Relaxed structures from a DFT study of these cases:
- a single Ag adatom on Cu(111)
- a 2-atom Ag cluster on Cu(111)
- a 3-atom Ag cluster on Cu(111)
- a 4-atom Ag cluster on Cu(111)
- a 5-atom Ag cluster on Cu(111)
- a 6-atom Ag cluster on Cu(111)

They can include metastable forms and reference structures, such as a clean host or a free molecule. Learned potentials proposed many of the starting structures, and made any amorphous part.

A slab (Ag4Cu64), relaxed in RPBE with the first 32 atoms held:
68
Lattice="10.3891 0 0 5.1946 8.9972 0 0 0 25.4805" pbc="T T F"
Cu 1.299 0.75 2.063
Cu 3.896 0.75 2.063
Cu 6.493 0.75 2.063
Cu 9.091 0.75 2.063
Cu 2.598 2.999 2.063
Cu 5.194 2.999 2.063
Cu 7.792 2.999 2.063
Cu 10.389 2.999 2.063
Cu 3.896 5.249 2.063
Cu 6.493 5.249 2.063
Cu 9.091 5.249 2.063
Cu 11.688 5.249 2.063
Cu 5.194 7.498 2.063
Cu 7.792 7.498 2.063
Cu 10.389 7.498 2.063
Cu 12.987 7.498 2.063
Cu 2.598 1.5 4.184
Cu 5.194 1.5 4.184
Cu 7.792 1.5 4.184
Cu 10.389 1.5 4.184
Cu 3.896 3.749 4.184
Cu 6.493 3.749 4.184
Cu 9.091 3.749 4.184
Cu 11.688 3.749 4.184
Cu 5.194 5.998 4.184
Cu 7.792 5.998 4.184
Cu 10.389 5.998 4.184
Cu 12.987 5.998 4.184
Cu 6.493 8.248 4.184
Cu 9.091 8.248 4.184
Cu 11.688 8.248 4.184
Cu 14.286 8.248 4.184
Cu 1.299 2.249 6.261
Cu 6.493 2.245 6.264
Cu 3.901 2.251 6.269
Cu 9.086 2.251 6.269
Cu 2.601 4.502 6.269
Cu 5.201 4.503 6.273
Cu 7.785 4.502 6.273
Cu 10.385 4.502 6.269
Cu 6.493 6.74 6.273
Cu 9.094 6.75 6.264
Cu 11.688 6.752 6.296
Cu 14.281 6.75 6.264
Cu 5.194 8.993 6.269
Cu 7.793 8.993 6.269
Cu 10.392 8.995 6.296
Cu 12.983 8.995 6.296
Cu 1.299 0.76 8.351
Cu 3.892 0.752 8.366
Cu 6.493 0.76 8.407
Cu 9.095 0.752 8.366
Cu 2.589 2.994 8.351
Cu 5.175 2.977 8.357
Cu 7.812 2.977 8.356
Cu 10.398 2.994 8.351
Cu 3.867 5.242 8.357
Cu 6.493 5.249 8.399
Cu 9.12 5.242 8.356
Cu 11.688 5.243 8.366
Cu 5.185 7.526 8.356
Cu 7.801 7.526 8.356
Cu 10.379 7.492 8.408
Cu 12.996 7.492 8.407
Ag 6.494 3.56 10.598
Ag 5.029 6.096 10.598
Ag 7.96 6.097 10.597
Ag 6.495 5.252 12.866

A slab (Ag4Cu64), relaxed in PBEsol with the first 32 atoms held:
68
Lattice="10.08 0 0 5.04 8.7295 0 0 0 24.7222" pbc="T T F"
Cu 1.26 0.728 2.002
Cu 3.78 0.728 2.002
Cu 6.3 0.728 2.002
Cu 8.82 0.728 2.002
Cu 2.52 2.91 2.002
Cu 5.04 2.91 2.002
Cu 7.56 2.91 2.002
Cu 10.08 2.91 2.002
Cu 3.78 5.093 2.002
Cu 6.3 5.093 2.002
Cu 8.82 5.093 2.002
Cu 11.34 5.093 2.002
Cu 5.04 7.275 2.002
Cu 7.56 7.275 2.002
Cu 10.08 7.275 2.002
Cu 12.6 7.275 2.002
Cu 2.52 1.455 4.06
Cu 5.04 1.455 4.06
Cu 7.56 1.455 4.06
Cu 10.08 1.455 4.06
Cu 3.78 3.637 4.06
Cu 6.3 3.637 4.06
Cu 8.82 3.637 4.06
Cu 11.34 3.637 4.06
Cu 5.04 5.819 4.06
Cu 7.56 5.819 4.06
Cu 10.08 5.819 4.06
Cu 12.6 5.819 4.06
Cu 6.3 8.002 4.06
Cu 8.82 8.002 4.06
Cu 11.34 8.002 4.06
Cu 13.861 8.002 4.06
Cu 2.521 0 6.087
Cu 10.079 0 6.087
Cu 1.26 2.183 6.085
Cu 3.781 2.182 6.088
Cu 6.3 2.176 6.085
Cu 8.819 2.181 6.088
Cu 5.044 4.367 6.087
Cu 7.556 4.367 6.087
Cu 10.081 4.366 6.088
Cu 12.6 4.366 6.088
Cu 6.3 6.543 6.086
Cu 8.825 6.55 6.084
Cu 11.34 6.552 6.119
Cu 13.855 6.55 6.084
Cu 10.084 8.727 6.119
Cu 12.596 8.727 6.119
Cu 1.26 0.739 8.116
Cu 3.777 0.73 8.133
Cu 8.823 0.73 8.133
Cu 2.511 2.905 8.117
Cu 5.014 2.887 8.108
Cu 7.586 2.886 8.107
Cu 10.09 2.904 8.117
Cu 3.747 5.081 8.108
Cu 6.301 5.093 8.131
Cu 8.854 5.08 8.107
Cu 11.34 5.088 8.133
Cu 5.033 7.31 8.106
Cu 7.567 7.31 8.106
Cu 6.3 0.74 8.174
Cu 10.069 7.268 8.175
Cu 12.611 7.268 8.175
Ag 6.301 3.466 10.246
Ag 4.889 5.912 10.245
Ag 7.716 5.912 10.245
Ag 6.303 5.098 12.411

A slab (Ag5Cu64), relaxed in r2SCAN+rVV10 with the first 32 atoms held:
69
Lattice="10.0709 0 0 5.0354 8.7217 0 0 0 24.7" pbc="T T F"
Cu 1.259 0.727 2
Cu 3.777 0.727 2
Cu 6.294 0.727 2
Cu 8.812 0.727 2
Cu 2.518 2.907 2
Cu 5.035 2.907 2
Cu 7.553 2.907 2
Cu 10.071 2.907 2
Cu 3.777 5.088 2
Cu 6.294 5.088 2
Cu 8.812 5.088 2
Cu 11.33 5.088 2
Cu 5.035 7.268 2
Cu 7.553 7.268 2
Cu 10.071 7.268 2
Cu 12.589 7.268 2
Cu 2.518 1.454 4.056
Cu 5.035 1.454 4.056
Cu 7.553 1.454 4.056
Cu 10.071 1.454 4.056
Cu 3.777 3.634 4.056
Cu 6.294 3.634 4.056
Cu 8.812 3.634 4.056
Cu 11.33 3.634 4.056
Cu 5.035 5.814 4.056
Cu 7.553 5.814 4.056
Cu 10.071 5.814 4.056
Cu 12.589 5.814 4.056
Cu 6.294 7.995 4.056
Cu 8.812 7.995 4.056
Cu 11.33 7.995 4.056
Cu 13.848 7.995 4.056
Cu 2.539 4.372 6.049
Cu 0.017 0.011 6.089
Cu 2.534 0.004 6.105
Cu 5.049 0.007 6.101
Cu 7.57 0.012 6.109
Cu 1.27 2.188 6.081
Cu 3.798 2.181 6.074
Cu 6.314 2.188 6.109
Cu 8.835 2.193 6.125
Cu 5.048 4.364 6.083
Cu 7.573 4.369 6.09
Cu 10.084 4.364 6.081
Cu 3.786 6.549 6.082
Cu 6.313 6.551 6.082
Cu 8.824 6.551 6.104
Cu 11.341 6.558 6.073
Cu 1.246 0.763 8.115
Cu 3.81 0.771 8.131
Cu 5.047 2.914 8.143
Cu 2.548 2.965 8.05
Cu 3.793 5.096 8.112
Cu 6.268 5.069 8.094
Cu 8.84 5.057 8.115
Cu 11.395 5.083 8.05
Cu 5.006 7.253 8.093
Cu 7.543 7.261 8.147
Cu 10.125 7.275 8.131
Cu 12.6 7.273 8.144
Cu 6.314 0.738 8.153
Cu 8.829 0.731 8.158
Cu 7.567 2.918 8.159
Cu 10.109 2.927 8.188
Ag 2.454 1.724 10.234
Ag 10.28 5.634 10.234
Ag 7.483 5.607 10.277
Ag 6.079 8.03 10.277
Ag 8.92 8.06 10.327

A slab (Ag5Cu64), relaxed in r2SCAN+rVV10 with the first 32 atoms held:
69
Lattice="10.0709 0 0 5.0354 8.7217 0 0 0 24.7" pbc="T T F"
Cu 1.259 0.727 2
Cu 3.777 0.727 2
Cu 6.294 0.727 2
Cu 8.812 0.727 2
Cu 2.518 2.907 2
Cu 5.035 2.907 2
Cu 7.553 2.907 2
Cu 10.071 2.907 2
Cu 3.777 5.088 2
Cu 6.294 5.088 2
Cu 8.812 5.088 2
Cu 11.33 5.088 2
Cu 5.035 7.268 2
Cu 7.553 7.268 2
Cu 10.071 7.268 2
Cu 12.589 7.268 2
Cu 2.518 1.454 4.056
Cu 5.035 1.454 4.056
Cu 7.553 1.454 4.056
Cu 10.071 1.454 4.056
Cu 3.777 3.634 4.056
Cu 6.294 3.634 4.056
Cu 8.812 3.634 4.056
Cu 11.33 3.634 4.056
Cu 5.035 5.814 4.056
Cu 7.553 5.814 4.056
Cu 10.071 5.814 4.056
Cu 12.589 5.814 4.056
Cu 6.294 7.995 4.056
Cu 8.812 7.995 4.056
Cu 11.33 7.995 4.056
Cu 13.848 7.995 4.056
Cu 0.012 0.004 6.089
Cu 2.522 0.002 6.111
Cu 5.032 0.003 6.088
Cu 7.558 0.005 6.069
Cu 1.268 2.185 6.102
Cu 3.777 2.184 6.102
Cu 6.299 2.188 6.093
Cu 8.817 2.188 6.093
Cu 2.522 4.354 6.067
Cu 5.047 4.36 6.078
Cu 7.557 4.356 6.126
Cu 10.068 4.36 6.079
Cu 6.301 6.54 6.095
Cu 8.814 6.54 6.095
Cu 3.785 6.554 6.079
Cu 11.331 6.553 6.079
Cu 6.3 0.679 8.093
Cu 8.819 0.68 8.095
Cu 5.012 2.905 8.117
Cu 10.108 2.906 8.119
Cu 3.748 5.126 8.059
Cu 6.275 5.121 8.142
Cu 8.84 5.12 8.143
Cu 11.369 5.125 8.061
Cu 5.043 7.272 8.139
Cu 7.559 7.275 8.147
Cu 10.076 7.27 8.139
Cu 12.595 7.275 8.116
Cu 1.264 0.731 8.154
Cu 3.785 0.73 8.153
Cu 2.525 2.933 8.177
Cu 7.56 2.878 8.154
Ag 4.761 4.41 10.249
Ag 6.156 1.984 10.286
Ag 8.96 1.989 10.287
Ag 10.342 4.423 10.25
Ag 7.552 4.46 10.341

A slab (Ag5Cu64), relaxed in r2SCAN+rVV10 with the first 32 atoms held:
69
Lattice="10.0709 0 0 5.0354 8.7217 0 0 0 24.7" pbc="T T F"
Cu 1.259 0.727 2
Cu 3.777 0.727 2
Cu 6.294 0.727 2
Cu 8.812 0.727 2
Cu 2.518 2.907 2
Cu 5.035 2.907 2
Cu 7.553 2.907 2
Cu 10.071 2.907 2
Cu 3.777 5.088 2
Cu 6.294 5.088 2
Cu 8.812 5.088 2
Cu 11.33 5.088 2
Cu 5.035 7.268 2
Cu 7.553 7.268 2
Cu 10.071 7.268 2
Cu 12.589 7.268 2
Cu 2.518 1.454 4.056
Cu 5.035 1.454 4.056
Cu 7.553 1.454 4.056
Cu 10.071 1.454 4.056
Cu 3.777 3.634 4.056
Cu 6.294 3.634 4.056
Cu 8.812 3.634 4.056
Cu 11.33 3.634 4.056
Cu 5.035 5.814 4.056
Cu 7.553 5.814 4.056
Cu 10.071 5.814 4.056
Cu 12.589 5.814 4.056
Cu 6.294 7.995 4.056
Cu 8.812 7.995 4.056
Cu 11.33 7.995 4.056
Cu 13.848 7.995 4.056
Cu 0.017 0.005 6.112
Cu 2.531 0.003 6.084
Cu 5.051 0.018 6.071
Cu 7.559 0.008 6.095
Cu 1.274 2.184 6.092
Cu 3.785 2.192 6.091
Cu 6.312 2.184 6.123
Cu 8.82 2.192 6.095
Cu 2.53 4.368 6.092
Cu 5.041 4.369 6.091
Cu 7.557 4.358 6.071
Cu 10.089 4.368 6.079
Cu 3.794 6.548 6.093
Cu 6.31 6.55 6.085
Cu 8.823 6.548 6.087
Cu 11.345 6.542 6.079
Cu 8.825 0.733 8.128
Cu 3.787 0.772 8.103
Cu 2.523 2.919 8.146
Cu 5.044 2.917 8.132
Cu 10.092 2.877 8.11
Cu 3.781 5.098 8.147
Cu 6.272 5.077 8.103
Cu 8.812 5.067 8.069
Cu 11.363 5.081 8.136
Cu 5.059 7.267 8.15
Cu 7.544 7.288 8.133
Cu 10.101 7.299 8.069
Cu 12.637 7.286 8.111
Cu 1.284 0.728 8.15
Cu 6.303 0.726 8.181
Cu 7.571 2.921 8.181
Ag 9.968 4.256 10.263
Ag 7.513 5.68 10.254
Ag 11.381 6.693 10.263
Ag 8.926 8.117 10.254
Ag 9.442 6.19 12.159

A slab (Ag5Cu64), relaxed in RPBE with the first 32 atoms held:
69
Lattice="10.3891 0 0 5.1946 8.9972 0 0 0 25.4805" pbc="T T F"
Cu 1.299 0.75 2.063
Cu 3.896 0.75 2.063
Cu 6.493 0.75 2.063
Cu 9.091 0.75 2.063
Cu 2.598 2.999 2.063
Cu 5.194 2.999 2.063
Cu 7.792 2.999 2.063
Cu 10.389 2.999 2.063
Cu 3.896 5.249 2.063
Cu 6.493 5.249 2.063
Cu 9.091 5.249 2.063
Cu 11.688 5.249 2.063
Cu 5.194 7.498 2.063
Cu 7.792 7.498 2.063
Cu 10.389 7.498 2.063
Cu 12.987 7.498 2.063
Cu 2.598 1.5 4.184
Cu 5.194 1.5 4.184
Cu 7.792 1.5 4.184
Cu 10.389 1.5 4.184
Cu 3.896 3.749 4.184
Cu 6.493 3.749 4.184
Cu 9.091 3.749 4.184
Cu 11.688 3.749 4.184
Cu 5.194 5.998 4.184
Cu 7.792 5.998 4.184
Cu 10.389 5.998 4.184
Cu 12.987 5.998 4.184
Cu 6.493 8.248 4.184
Cu 9.091 8.248 4.184
Cu 11.688 8.248 4.184
Cu 14.286 8.248 4.184
Cu 12.981 4.496 6.238
Cu 0.001 0.001 6.277
Cu 7.785 0 6.286
Cu 3.892 2.234 6.261
Cu 6.489 2.244 6.286
Cu 9.09 2.249 6.303
Cu 11.678 2.241 6.27
Cu 5.19 4.494 6.265
Cu 7.793 4.5 6.277
Cu 10.377 4.495 6.27
Cu 6.493 6.748 6.271
Cu 9.078 6.748 6.3
Cu 14.278 6.748 6.265
Cu 11.672 6.753 6.26
Cu 7.785 8.987 6.3
Cu 10.376 8.99 6.291
Cu 2.604 3.038 8.304
Cu 3.89 5.245 8.337
Cu 6.451 5.22 8.346
Cu 11.724 5.235 8.304
Cu 5.148 7.476 8.345
Cu 9.084 0.743 8.39
Cu 1.266 0.774 8.38
Cu 3.907 0.78 8.393
Cu 6.493 0.75 8.384
Cu 5.185 2.997 8.372
Cu 7.783 2.998 8.39
Cu 10.402 3.007 8.415
Cu 9.096 5.209 8.38
Cu 7.754 7.476 8.417
Cu 10.42 7.494 8.393
Cu 12.978 7.491 8.372
Ag 2.527 1.76 10.58
Ag 7.694 5.774 10.624
Ag 10.582 5.813 10.58
Ag 6.249 8.273 10.624
Ag 9.179 8.301 10.678

A slab (Ag5Cu64), relaxed in PBEsol with the first 32 atoms held:
69
Lattice="10.08 0 0 5.04 8.7295 0 0 0 24.7222" pbc="T T F"
Cu 1.26 0.728 2.002
Cu 3.78 0.728 2.002
Cu 6.3 0.728 2.002
Cu 8.82 0.728 2.002
Cu 2.52 2.91 2.002
Cu 5.04 2.91 2.002
Cu 7.56 2.91 2.002
Cu 10.08 2.91 2.002
Cu 3.78 5.093 2.002
Cu 6.3 5.093 2.002
Cu 8.82 5.093 2.002
Cu 11.34 5.093 2.002
Cu 5.04 7.275 2.002
Cu 7.56 7.275 2.002
Cu 10.08 7.275 2.002
Cu 12.6 7.275 2.002
Cu 2.52 1.455 4.06
Cu 5.04 1.455 4.06
Cu 7.56 1.455 4.06
Cu 10.08 1.455 4.06
Cu 3.78 3.637 4.06
Cu 6.3 3.637 4.06
Cu 8.82 3.637 4.06
Cu 11.34 3.637 4.06
Cu 5.04 5.819 4.06
Cu 7.56 5.819 4.06
Cu 10.08 5.819 4.06
Cu 12.6 5.819 4.06
Cu 6.3 8.002 4.06
Cu 8.82 8.002 4.06
Cu 11.34 8.002 4.06
Cu 13.861 8.002 4.06
Cu 7.559 0.003 6.112
Cu 10.08 0.002 6.094
Cu 3.784 2.174 6.079
Cu 6.302 2.18 6.112
Cu 8.825 2.185 6.13
Cu 11.334 2.182 6.087
Cu 2.524 4.367 6.055
Cu 5.037 4.359 6.087
Cu 7.562 4.364 6.094
Cu 10.076 4.359 6.087
Cu 6.301 6.548 6.087
Cu 8.815 6.548 6.109
Cu 13.853 6.547 6.086
Cu 11.334 6.554 6.079
Cu 7.559 8.725 6.109
Cu 10.076 8.728 6.106
Cu 1.228 0.755 8.12
Cu 3.798 0.762 8.137
Cu 5.034 2.908 8.147
Cu 2.533 2.958 8.06
Cu 3.779 5.092 8.113
Cu 6.256 5.064 8.103
Cu 8.829 5.051 8.12
Cu 11.388 5.079 8.06
Cu 4.993 7.25 8.102
Cu 10.118 7.274 8.137
Cu 12.595 7.27 8.147
Cu 6.303 0.73 8.156
Cu 8.819 0.723 8.163
Cu 7.556 2.912 8.163
Cu 10.1 2.921 8.194
Cu 7.532 7.258 8.151
Ag 2.447 1.692 10.227
Ag 10.253 5.646 10.227
Ag 7.479 5.624 10.271
Ag 6.088 8.026 10.271
Ag 8.904 8.053 10.323

A slab (Ag5Cu64), relaxed in RPBE with the first 32 atoms held:
69
Lattice="10.3891 0 0 5.1946 8.9972 0 0 0 25.4805" pbc="T T F"
Cu 1.299 0.75 2.063
Cu 3.896 0.75 2.063
Cu 6.493 0.75 2.063
Cu 9.091 0.75 2.063
Cu 2.598 2.999 2.063
Cu 5.194 2.999 2.063
Cu 7.792 2.999 2.063
Cu 10.389 2.999 2.063
Cu 3.896 5.249 2.063
Cu 6.493 5.249 2.063
Cu 9.091 5.249 2.063
Cu 11.688 5.249 2.063
Cu 5.194 7.498 2.063
Cu 7.792 7.498 2.063
Cu 10.389 7.498 2.063
Cu 12.987 7.498 2.063
Cu 2.598 1.5 4.184
Cu 5.194 1.5 4.184
Cu 7.792 1.5 4.184
Cu 10.389 1.5 4.184
Cu 3.896 3.749 4.184
Cu 6.493 3.749 4.184
Cu 9.091 3.749 4.184
Cu 11.688 3.749 4.184
Cu 5.194 5.998 4.184
Cu 7.792 5.998 4.184
Cu 10.389 5.998 4.184
Cu 12.987 5.998 4.184
Cu 6.493 8.248 4.184
Cu 9.091 8.248 4.184
Cu 11.688 8.248 4.184
Cu 14.286 8.248 4.184
Cu 5.194 0.005 6.258
Cu 3.888 2.246 6.274
Cu 6.496 2.244 6.301
Cu 11.683 2.247 6.275
Cu 9.085 2.256 6.279
Cu 5.19 4.501 6.274
Cu 7.783 4.491 6.258
Cu 10.39 4.501 6.271
Cu 12.977 4.5 6.277
Cu 6.498 6.748 6.271
Cu 9.088 6.745 6.284
Cu 11.682 6.74 6.271
Cu 14.281 6.747 6.275
Cu 5.196 8.992 6.288
Cu 7.79 8.987 6.271
Cu 12.975 8.992 6.279
Cu 9.071 5.214 8.333
Cu 10.406 7.526 8.333
Cu 1.304 0.744 8.377
Cu 6.489 0.744 8.414
Cu 9.089 0.747 8.358
Cu 3.89 0.777 8.357
Cu 2.591 3 8.375
Cu 5.187 3 8.361
Cu 7.792 3.001 8.415
Cu 10.394 2.97 8.365
Cu 3.889 5.249 8.375
Cu 6.464 5.235 8.357
Cu 11.705 5.235 8.398
Cu 5.199 7.491 8.378
Cu 7.768 7.508 8.396
Cu 13.011 7.503 8.366
Ag 10.27 4.39 10.608
Ag 7.743 5.852 10.599
Ag 11.72 6.896 10.608
Ag 9.193 8.357 10.6
Ag 9.727 6.377 12.599

A slab (Ag5Cu64), relaxed in PBEsol with the first 32 atoms held:
69
Lattice="10.08 0 0 5.04 8.7295 0 0 0 24.7222" pbc="T T F"
Cu 1.26 0.728 2.002
Cu 3.78 0.728 2.002
Cu 6.3 0.728 2.002
Cu 8.82 0.728 2.002
Cu 2.52 2.91 2.002
Cu 5.04 2.91 2.002
Cu 7.56 2.91 2.002
Cu 10.08 2.91 2.002
Cu 3.78 5.093 2.002
Cu 6.3 5.093 2.002
Cu 8.82 5.093 2.002
Cu 11.34 5.093 2.002
Cu 5.04 7.275 2.002
Cu 7.56 7.275 2.002
Cu 10.08 7.275 2.002
Cu 12.6 7.275 2.002
Cu 2.52 1.455 4.06
Cu 5.04 1.455 4.06
Cu 7.56 1.455 4.06
Cu 10.08 1.455 4.06
Cu 3.78 3.637 4.06
Cu 6.3 3.637 4.06
Cu 8.82 3.637 4.06
Cu 11.34 3.637 4.06
Cu 5.04 5.819 4.06
Cu 7.56 5.819 4.06
Cu 10.08 5.819 4.06
Cu 12.6 5.819 4.06
Cu 6.3 8.002 4.06
Cu 8.82 8.002 4.06
Cu 11.34 8.002 4.06
Cu 13.861 8.002 4.06
Cu 5.043 0.011 6.076
Cu 7.552 0.001 6.101
Cu 1.261 2.178 6.098
Cu 3.775 2.186 6.096
Cu 6.305 2.179 6.128
Cu 8.815 2.188 6.101
Cu 5.034 4.366 6.096
Cu 7.551 4.356 6.076
Cu 10.086 4.364 6.084
Cu 12.599 4.365 6.097
Cu 3.783 6.547 6.098
Cu 6.303 6.548 6.09
Cu 8.818 6.548 6.09
Cu 11.343 6.541 6.084
Cu 5.043 8.727 6.115
Cu 7.56 8.726 6.09
Cu 8.82 0.727 8.13
Cu 3.777 0.765 8.114
Cu 2.513 2.914 8.148
Cu 5.035 2.912 8.134
Cu 10.088 2.873 8.121
Cu 3.772 5.095 8.149
Cu 6.265 5.075 8.114
Cu 8.807 5.066 8.07
Cu 11.362 5.078 8.144
Cu 7.536 7.288 8.14
Cu 10.096 7.298 8.07
Cu 12.635 7.285 8.121
Cu 1.271 0.722 8.152
Cu 6.295 0.719 8.188
Cu 7.565 2.918 8.189
Cu 5.05 7.267 8.152
Ag 7.529 5.681 10.247
Ag 8.927 8.096 10.247
Ag 9.96 4.275 10.257
Ag 11.358 6.69 10.257
Ag 9.438 6.189 12.149

A slab (Ag6Cu64), relaxed in r2SCAN+rVV10 with the first 32 atoms held:
70
Lattice="10.0709 0 0 5.0354 8.7217 0 0 0 24.7" pbc="T T F"
Cu 1.259 0.727 2
Cu 3.777 0.727 2
Cu 6.294 0.727 2
Cu 8.812 0.727 2
Cu 2.518 2.907 2
Cu 5.035 2.907 2
Cu 7.553 2.907 2
Cu 10.071 2.907 2
Cu 3.777 5.088 2
Cu 6.294 5.088 2
Cu 8.812 5.088 2
Cu 11.33 5.088 2
Cu 5.035 7.268 2
Cu 7.553 7.268 2
Cu 10.071 7.268 2
Cu 12.589 7.268 2
Cu 2.518 1.454 4.056
Cu 5.035 1.454 4.056
Cu 7.553 1.454 4.056
Cu 10.071 1.454 4.056
Cu 3.777 3.634 4.056
Cu 6.294 3.634 4.056
Cu 8.812 3.634 4.056
Cu 11.33 3.634 4.056
Cu 5.035 5.814 4.056
Cu 7.553 5.814 4.056
Cu 10.071 5.814 4.056
Cu 12.589 5.814 4.056
Cu 6.294 7.995 4.056
Cu 8.812 7.995 4.056
Cu 11.33 7.995 4.056
Cu 13.848 7.995 4.056
Cu 1.261 2.182 6.028
Cu 2.529 -0.001 6.076
Cu 5.037 0.002 6.115
Cu 7.556 0.002 6.115
Cu 3.785 2.175 6.076
Cu 6.297 2.184 6.099
Cu 8.808 2.175 6.075
Cu 5.038 4.363 6.1
Cu 7.555 4.362 6.1
Cu 10.076 4.371 6.076
Cu 12.588 4.371 6.076
Cu 3.78 6.541 6.099
Cu 6.297 6.542 6.099
Cu 8.812 6.542 6.1
Cu 11.332 6.542 6.115
Cu 15.1 8.721 6.076
Cu 1.261 0.771 8.036
Cu 2.482 2.887 8.036
Cu 10.11 2.887 8.035
Cu 5.016 2.874 8.122
Cu 7.581 2.873 8.122
Cu 3.736 5.085 8.122
Cu 6.298 5.089 8.138
Cu 8.857 5.087 8.122
Cu 5.019 7.307 8.122
Cu 7.574 7.309 8.122
Cu 3.769 0.736 8.175
Cu 6.298 0.725 8.156
Cu 8.826 0.734 8.175
Cu 11.332 5.077 8.174
Cu 10.077 7.272 8.156
Cu 12.588 7.271 8.156
Ag 3.517 3.475 10.241
Ag 9.09 3.487 10.242
Ag 6.295 8.306 10.242
Ag 6.303 3.451 10.326
Ag 4.88 5.905 10.326
Ag 7.718 5.911 10.327

A slab (Ag6Cu64), relaxed in r2SCAN+rVV10 with the first 32 atoms held:
70
Lattice="10.0709 0 0 5.0354 8.7217 0 0 0 24.7" pbc="T T F"
Cu 1.259 0.727 2
Cu 3.777 0.727 2
Cu 6.294 0.727 2
Cu 8.812 0.727 2
Cu 2.518 2.907 2
Cu 5.035 2.907 2
Cu 7.553 2.907 2
Cu 10.071 2.907 2
Cu 3.777 5.088 2
Cu 6.294 5.088 2
Cu 8.812 5.088 2
Cu 11.33 5.088 2
Cu 5.035 7.268 2
Cu 7.553 7.268 2
Cu 10.071 7.268 2
Cu 12.589 7.268 2
Cu 2.518 1.454 4.056
Cu 5.035 1.454 4.056
Cu 7.553 1.454 4.056
Cu 10.071 1.454 4.056
Cu 3.777 3.634 4.056
Cu 6.294 3.634 4.056
Cu 8.812 3.634 4.056
Cu 11.33 3.634 4.056
Cu 5.035 5.814 4.056
Cu 7.553 5.814 4.056
Cu 10.071 5.814 4.056
Cu 12.589 5.814 4.056
Cu 6.294 7.995 4.056
Cu 8.812 7.995 4.056
Cu 11.33 7.995 4.056
Cu 13.848 7.995 4.056
Cu 0.016 0.005 6.08
Cu 2.53 0.011 6.077
Cu 5.052 0.009 6.082
Cu 7.573 0.011 6.077
Cu 3.788 2.191 6.077
Cu 6.315 2.191 6.077
Cu 8.843 2.198 6.101
Cu 11.331 2.197 6.101
Cu 2.537 4.371 6.079
Cu 5.052 4.377 6.116
Cu 7.566 4.371 6.08
Cu 10.087 4.352 6.102
Cu 3.799 6.546 6.116
Cu 6.304 6.546 6.115
Cu 8.829 6.546 6.077
Cu 11.345 6.545 6.077
Cu 1.309 0.748 8.1
Cu 3.806 0.729 8.112
Cu 6.3 0.729 8.113
Cu 8.796 0.749 8.1
Cu 2.541 2.881 8.099
Cu 5.053 2.872 8.102
Cu 7.565 2.881 8.099
Cu 8.856 5.12 8.1
Cu 11.32 5.12 8.099
Cu 7.608 7.299 8.103
Cu 10.088 7.291 8.112
Cu 12.568 7.3 8.102
Cu 3.76 5.077 8.162
Cu 6.344 5.077 8.162
Cu 5.052 7.315 8.162
Cu 10.089 2.917 8.291
Ag 10.088 0.365 10.265
Ag 5.051 4.189 10.338
Ag 7.881 4.189 10.265
Ag 12.292 4.188 10.265
Ag 6.465 6.637 10.338
Ag 13.708 6.637 10.338

A slab (Ag6Cu64), relaxed in r2SCAN+rVV10 with the first 32 atoms held:
70
Lattice="10.0709 0 0 5.0354 8.7217 0 0 0 24.7" pbc="T T F"
Cu 1.259 0.727 2
Cu 3.777 0.727 2
Cu 6.294 0.727 2
Cu 8.812 0.727 2
Cu 2.518 2.907 2
Cu 5.035 2.907 2
Cu 7.553 2.907 2
Cu 10.071 2.907 2
Cu 3.777 5.088 2
Cu 6.294 5.088 2
Cu 8.812 5.088 2
Cu 11.33 5.088 2
Cu 5.035 7.268 2
Cu 7.553 7.268 2
Cu 10.071 7.268 2
Cu 12.589 7.268 2
Cu 2.518 1.454 4.056
Cu 5.035 1.454 4.056
Cu 7.553 1.454 4.056
Cu 10.071 1.454 4.056
Cu 3.777 3.634 4.056
Cu 6.294 3.634 4.056
Cu 8.812 3.634 4.056
Cu 11.33 3.634 4.056
Cu 5.035 5.814 4.056
Cu 7.553 5.814 4.056
Cu 10.071 5.814 4.056
Cu 12.589 5.814 4.056
Cu 6.294 7.995 4.056
Cu 8.812 7.995 4.056
Cu 11.33 7.995 4.056
Cu 13.848 7.995 4.056
Cu 2.53 0.006 6.087
Cu 7.569 0.009 6.059
Cu 1.264 2.183 6.129
Cu 3.78 2.18 6.096
Cu 6.297 2.189 6.08
Cu 8.818 2.204 6.089
Cu 2.519 4.364 6.097
Cu 5.028 4.357 6.094
Cu 7.543 4.355 6.089
Cu 10.083 4.368 6.087
Cu 3.786 6.54 6.08
Cu 6.285 6.536 6.089
Cu 8.816 6.543 6.069
Cu 11.328 6.55 6.106
Cu 5.06 8.716 6.089
Cu 10.077 8.716 6.106
Cu 6.343 0.736 8.069
Cu 3.777 0.752 8.136
Cu 8.896 0.774 8.056
Cu 5.044 2.925 8.138
Cu 3.794 5.089 8.137
Cu 6.279 5.079 8.127
Cu 8.762 5.061 8.071
Cu 11.349 5.076 8.138
Cu 7.507 7.237 8.073
Cu 12.621 7.306 8.07
Cu 1.298 0.722 8.17
Cu 2.539 2.92 8.165
Cu 7.553 2.892 8.179
Cu 10.086 2.941 8.168
Cu 5.024 7.276 8.177
Cu 10.041 7.251 8.163
Ag 7.803 0.145 10.227
Ag 5.254 1.412 10.278
Ag 9.897 5.529 10.272
Ag 12.654 6.024 10.279
Ag 8.47 8.005 10.273
Ag 10.836 7.716 11.638
